Relaxed surfaces of KIrSi (P4/nmm)

Miller indices refer to the conventional cell with roughly a = 4.1 Å, c = 9.0 Å. A slab's termination, or an adsorbate's site, needn't be the most stable one. Unless it was free, the lattice is the bulk crystal's, which may come from another functional.

A (001) slab (4 Ir, 4 K and 4 Si atoms), relaxed in r2SCAN+rVV10:
12
Lattice="4.1135 0 0 0 4.1135 0 0 0 29.3096" pbc="T T F"
K 1.028 1.028 7.737
Si 3.085 3.085 9.397
Ir 3.085 1.028 10.588
Ir 1.028 3.085 10.588
Si 1.028 1.028 11.79
K 3.085 3.085 13.363
K 1.028 1.028 15.947
Si 3.085 3.085 17.52
Ir 3.085 1.028 18.722
Ir 1.028 3.085 18.722
Si 1.028 1.028 19.913
K 3.085 3.085 21.573
